Relaxed crystal structures

BiSCl (P63mc), relaxed in r2SCAN+rVV10:
{"group": "P6_3mc", "cell": {"a": 4.021, "c": 12.001}, "sites": [["Bi", "2b", "2/3", "1/3", 0], ["S", "2b", "2/3", "1/3", 0.3822], ["Cl", "2a", 0, 0, 0.1473]]}
